Relaxed crystal structures

Li7AsN4 (P-43m), relaxed in r2SCAN:
{"group": "P-43m", "cell": {"a": 4.767}, "sites": [["As", "1a", 0, 0, 0], ["Li", "1b", 0.5, 0.5, 0.5], ["Li", "3c", 0, 0.5, 0.5], ["Li", "3d", 0.5, 0, 0], ["N", "4e", 0.2243, 0.2243, 0.2243]]}
